Relaxed structures: F-43m GaP(110) on Cmcm InPO4(112)

5 cells of GaP(110) on 2 of InPO4(112), with [1-1-1] along [1-10]; the film is strained by +3.2% and −1.0% in the plane and −0.8% along its normal. The learned potential PET-MAD placed the film on the substrate, for up to three pairs of terminations. DFT then relaxed up to 6 Å on each side of the interface, with the rest of the substrate held and the rest of the film rigid, and the same atoms of each slab alone.

The interface (50 Ga, 28 In, 112 O and 78 P atoms), relaxed in r2SCAN+rVV10:
268
Lattice="-9.5663 0 0 3.6287 -11.1517 0 0 0 50.4" pbc="T T F"
O -6.895 -5.247 6.632
O -2.112 -5.247 6.632
O -5.147 -3.308 6.581
O -0.363 -3.308 6.581
O -2.489 -8.832 7.185
O 2.294 -8.832 7.185
O -5.228 -0.039 7.221
O -0.445 -0.039 7.221
P -6.338 -3.95 7.314
P -1.555 -3.95 7.314
O -7.332 -2.8 7.491
O -2.549 -2.8 7.491
In -4.27 -1.773 7.719
In 0.513 -1.773 7.719
In -6.694 -6.963 7.792
In -1.911 -6.963 7.792
P -2.344 -10.122 8.059
P 2.439 -10.122 8.059
O -3.726 -10.692 8.445
O 1.057 -10.692 8.445
O -4.808 -7.275 8.626
O -0.025 -7.275 8.626
O -5.812 -4.461 8.668
O -1.029 -4.461 8.668
O -6.387 -9.691 9.33
O -1.604 -9.691 9.33
O -2.74 -6.623 9.731
O 2.043 -6.623 9.731
O -9.086 -1.322 9.832
O -4.303 -1.322 9.832
P -4.233 -7.034 10.027
P 0.55 -7.034 10.027
O -8.254 -3.622 10.108
O -3.471 -3.622 10.108
In -4.735 -10.408 10.329
In 0.048 -10.408 10.329
In -6.583 -4.807 10.534
In -1.8 -4.807 10.534
O -4.25 -8.32 10.896
O 0.533 -8.32 10.896
O -4.847 -5.942 10.865
O -0.064 -5.942 10.865
P -4.173 -2.518 10.853
P 0.61 -2.518 10.853
O -5.618 -2.959 11.227
O -0.835 -2.959 11.227
O -3.089 -10.986 11.45
O 1.695 -10.986 11.45
O -8.293 -2.02 12.116
O -3.51 -2.02 12.116
O -5.754 -10.097 12.407
O -0.971 -10.097 12.407
O -7.178 -4.729 12.567
O -2.395 -4.729 12.567
P -2.434 -10.534 12.742
P 2.349 -10.534 12.742
O -6.479 -7.103 12.76
O -1.695 -7.103 12.76
In -4.783 -8.252 13.13
In 0 -8.252 13.13
In -6.598 -2.676 13.13
In -1.814 -2.676 13.13
O -3.088 -9.402 13.5
O 1.695 -9.402 13.5
P -7.132 -5.97 13.517
P -2.349 -5.97 13.517
O -6.017 -0.623 13.693
O -1.234 -0.623 13.693
O -3.813 -6.407 13.852
O 0.971 -6.407 13.852
O -4.902 -3.332 14.143
O -0.119 -3.332 14.143
O -6.479 -5.533 14.808
O -1.695 -5.533 14.808
O -7.568 -2.458 15.099
O -2.785 -2.458 15.099
O -5.363 -8.242 15.259
O -0.58 -8.242 15.259
P -4.249 -2.895 15.434
P 0.534 -2.895 15.434
O -4.664 -10.616 15.452
O 0.119 -10.616 15.452
In -4.783 -6.189 15.822
In 0 -6.189 15.822
In -6.598 -0.613 15.822
In -1.814 -0.613 15.822
P -5.318 -9.483 16.209
P -0.535 -9.483 16.209
O -4.902 -1.763 16.192
O -0.119 -1.763 16.192
O -4.203 -4.136 16.385
O 0.58 -4.136 16.385
O -1.998 -9.92 16.544
O 2.785 -9.92 16.544
O -3.088 -6.845 16.835
O 1.695 -6.845 16.835
O -4.664 -9.046 17.5
O 0.119 -9.046 17.5
O -5.754 -5.971 17.791
O -0.971 -5.971 17.791
O -7.178 -0.603 17.951
O -2.395 -0.603 17.951
P -7.217 -6.408 18.126
P -2.434 -6.408 18.126
O -6.479 -2.977 18.144
O -1.695 -2.977 18.144
In -2.969 -9.702 18.514
In 1.814 -9.702 18.514
In -4.783 -4.126 18.514
In 0 -4.126 18.514
O -3.088 -5.275 18.884
O 1.695 -5.275 18.884
P -7.132 -1.844 18.901
P -2.349 -1.844 18.901
O -2.389 -7.649 19.077
O 2.395 -7.649 19.077
O -8.596 -2.281 19.236
O -3.813 -2.281 19.236
O -6.057 -10.358 19.527
O -1.273 -10.358 19.527
O -6.495 -1.417 20.201
O -1.681 -1.43 20.196
O -3.952 -9.404 20.436
O 0.846 -9.415 20.478
O -5.291 -4.082 20.729
O -0.556 -4.132 20.69
P -5.369 -9.931 20.79
P -0.623 -9.866 20.814
O -4.736 -6.485 20.92
O 0.148 -6.491 20.881
In -3.015 -7.593 21.245
In 1.92 -7.544 21.206
In 0.027 -2.113 21.223
In -4.724 -1.958 21.16
O -1.32 -8.717 21.499
O -6.073 -8.901 21.656
P -0.53 -5.381 21.653
P -5.303 -5.307 21.713
O -8.837 -0.076 21.656
O -0.565 -11.092 21.778
O -2.018 -5.797 21.968
O -6.767 -5.714 22.097
O -7.905 -2.859 22.334
O -3.12 -2.507 22.338
O 0.045 -5.004 22.995
O -4.59 -4.93 23.001
O -5.77 -1.712 22.994
O -0.955 -1.605 23.127
O -3.069 -10.008 23.3
O 1.447 -7.681 23.292
O -3.636 -7.596 23.416
P -7.117 -2.309 23.504
P -2.339 -2.187 23.588
In -5.707 -11.058 23.695
O 2.048 -10.091 23.827
In -1.369 -11.105 23.942
O -0.334 -9.322 23.931
In -2.828 -5.402 24.012
P 1.106 -8.945 24.085
P -3.53 -8.905 24.238
In 1.754 -5.537 24.203
O -7.826 -1.189 24.261
O -2.114 -3.439 24.398
O -6.7 -3.436 24.491
O -3.039 -1.134 24.516
O -4.928 -9.448 24.792
O -2.612 -8.706 25.434
O 1.256 -8.482 25.6
P -1.932 -5.497 26.415
P -5.412 -0.703 26.399
P -5.198 -7.073 26.511
Ga 0.449 -5.137 26.531
Ga -6.539 -2.81 26.489
P 0.724 -2.831 26.476
Ga -3.087 -0.714 26.503
P 1.555 -9.658 26.755
Ga -5.66 -9.277 26.792
Ga -2.93 -7.504 26.889
Ga -2.926 -4.119 28.195
P -5.325 -3.989 28.259
P -2.171 -1.862 28.344
P -4.925 -10.782 28.418
Ga -2.572 -10.813 28.405
P 1.205 -6.293 28.448
Ga -6.002 -6.221 28.48
Ga 0.192 -1.878 28.456
P -1.841 -8.62 28.575
Ga 0.518 -8.52 28.569
P -2.071 -5.147 30.235
Ga -5.804 -9.64 30.324
P -5.126 -7.388 30.338
Ga 0.315 -5.179 30.321
Ga -6.1 -2.976 30.283
Ga -3.032 -0.777 30.298
P -5.389 -0.75 30.325
P 1.382 -9.701 30.38
Ga -2.753 -7.397 30.372
P -8.488 -2.95 30.351
P -4.996 -10.762 32.229
Ga -2.617 -10.77 32.228
P -1.895 -8.532 32.229
Ga 0.483 -8.54 32.228
Ga -5.982 -6.309 32.228
P 1.206 -6.301 32.229
P -5.26 -4.071 32.229
Ga -2.881 -4.079 32.228
P -2.159 -1.841 32.229
Ga 0.22 -1.849 32.228
Ga -5.85 -9.655 34.134
P 1.338 -9.647 34.135
P -5.128 -7.416 34.135
Ga -2.749 -7.424 34.134
P -2.027 -5.186 34.135
Ga 0.351 -5.194 34.134
P -8.492 -2.956 34.135
Ga -6.114 -2.964 34.134
P -5.392 -0.725 34.135
Ga -3.013 -0.733 34.134
P -4.996 -10.762 36.041
Ga -2.617 -10.77 36.04
P -1.895 -8.532 36.041
Ga 0.483 -8.54 36.04
Ga -5.982 -6.309 36.04
P 1.206 -6.301 36.041
P -5.26 -4.071 36.041
Ga -2.881 -4.079 36.04
P -2.159 -1.841 36.041
Ga 0.22 -1.849 36.04
Ga -5.85 -9.655 37.946
P 1.338 -9.647 37.947
P -5.128 -7.416 37.947
Ga -2.749 -7.424 37.946
P -2.027 -5.186 37.947
Ga 0.351 -5.194 37.946
P -8.492 -2.956 37.947
Ga -6.114 -2.964 37.946
P -5.392 -0.725 37.947
Ga -3.013 -0.733 37.946
Ga -2.625 -10.757 39.829
Ga 0.476 -8.527 39.829
Ga -5.989 -6.297 39.829
Ga -2.889 -4.066 39.829
Ga 0.212 -1.836 39.829
P -5.009 -10.743 39.864
P -1.908 -8.512 39.864
P 1.193 -6.282 39.864
P -5.273 -4.052 39.864
P -2.172 -1.821 39.864
P 1.34 -9.647 41.747
P -5.125 -7.417 41.747
P -2.024 -5.186 41.747
P -8.49 -2.956 41.747
P -5.389 -0.726 41.747
Ga -5.849 -9.649 41.822
Ga -2.748 -7.419 41.822
Ga 0.353 -5.189 41.822
Ga -6.113 -2.958 41.822
Ga -3.012 -0.728 41.822
Ga -2.854 -10.464 43.238
Ga 0.246 -8.233 43.238
Ga -6.219 -6.003 43.238
Ga -3.118 -3.773 43.238
Ga -0.018 -1.542 43.238
P -5.081 -10.647 43.839
P -1.981 -8.417 43.839
P 1.12 -6.187 43.839
P -5.345 -3.956 43.839
P -2.245 -1.726 43.839

The strained slab of F-43m GaP(110) alone (50 Ga and 50 P atoms), relaxed in r2SCAN+rVV10:
100
Lattice="-9.5663 0 0 3.6287 -11.1517 0 0 0 30.72" pbc="T T F"
P 1.271 -9.525 6.611
P -5.196 -7.294 6.608
P -2.094 -5.063 6.607
P -8.561 -2.833 6.608
P -5.459 -0.603 6.609
Ga -6.069 -9.34 7.21
Ga -2.97 -7.108 7.21
Ga 0.132 -4.879 7.209
Ga -6.334 -2.65 7.21
Ga -3.232 -0.42 7.211
Ga -2.598 -10.757 8.627
Ga 0.501 -8.527 8.627
Ga -5.965 -6.296 8.626
Ga -2.864 -4.066 8.626
Ga 0.238 -1.836 8.627
P -4.976 -10.755 8.703
P -1.878 -8.523 8.703
P 1.224 -6.294 8.703
P -5.241 -4.064 8.702
P -2.139 -1.834 8.704
Ga -5.841 -9.635 10.62
P 1.341 -9.622 10.585
P -5.123 -7.391 10.584
Ga -2.74 -7.404 10.621
P -2.024 -5.161 10.585
Ga 0.36 -5.175 10.62
P -8.489 -2.93 10.586
Ga -6.104 -2.944 10.619
P -5.388 -0.7 10.586
Ga -3.004 -0.714 10.62
P -4.979 -10.755 12.502
Ga -2.601 -10.763 12.502
P -1.878 -8.525 12.502
Ga 0.5 -8.533 12.502
Ga -5.965 -6.302 12.502
P 1.223 -6.294 12.502
P -5.243 -4.064 12.502
Ga -2.864 -4.072 12.502
P -2.142 -1.834 12.502
Ga 0.236 -1.842 12.502
Ga -5.833 -9.648 14.408
P 1.355 -9.64 14.409
P -5.111 -7.409 14.409
Ga -2.732 -7.417 14.408
P -2.01 -5.179 14.409
Ga 0.368 -5.187 14.408
Ga -6.097 -2.957 14.408
P -8.476 -2.949 14.409
P -5.375 -0.718 14.409
Ga -2.996 -0.726 14.408
P -4.979 -10.755 16.315
Ga -2.601 -10.763 16.314
P -1.878 -8.525 16.315
Ga 0.5 -8.533 16.314
Ga -5.965 -6.302 16.314
P 1.223 -6.294 16.315
P -5.243 -4.064 16.315
Ga -2.864 -4.072 16.314
P -2.142 -1.834 16.315
Ga 0.236 -1.842 16.314
Ga -5.833 -9.648 18.22
P 1.355 -9.64 18.221
P -5.111 -7.409 18.221
Ga -2.732 -7.417 18.22
P -2.01 -5.179 18.221
Ga 0.368 -5.187 18.22
Ga -6.097 -2.957 18.22
P -8.476 -2.949 18.221
P -5.375 -0.718 18.221
Ga -2.996 -0.726 18.22
Ga -2.608 -10.75 20.103
P -4.992 -10.736 20.138
P -1.891 -8.505 20.138
Ga 0.493 -8.52 20.103
Ga -5.973 -6.29 20.103
P 1.209 -6.275 20.138
Ga -2.872 -4.059 20.103
P -5.256 -4.045 20.138
P -2.155 -1.814 20.138
Ga 0.229 -1.829 20.103
P 1.357 -9.64 22.02
P -5.108 -7.41 22.02
P -2.008 -5.179 22.02
P -8.473 -2.949 22.02
P -5.372 -0.719 22.02
Ga -5.832 -9.642 22.096
Ga -2.731 -7.412 22.096
Ga 0.37 -5.181 22.096
Ga -6.096 -2.951 22.096
Ga -2.995 -0.721 22.096
Ga -2.838 -10.457 23.512
Ga 0.263 -8.226 23.512
Ga -6.202 -5.996 23.512
Ga -3.102 -3.766 23.512
Ga -0.001 -1.535 23.512
P -5.065 -10.64 24.113
P -1.964 -8.41 24.113
P 1.137 -6.18 24.113
P -5.329 -3.949 24.113
P -2.228 -1.719 24.113
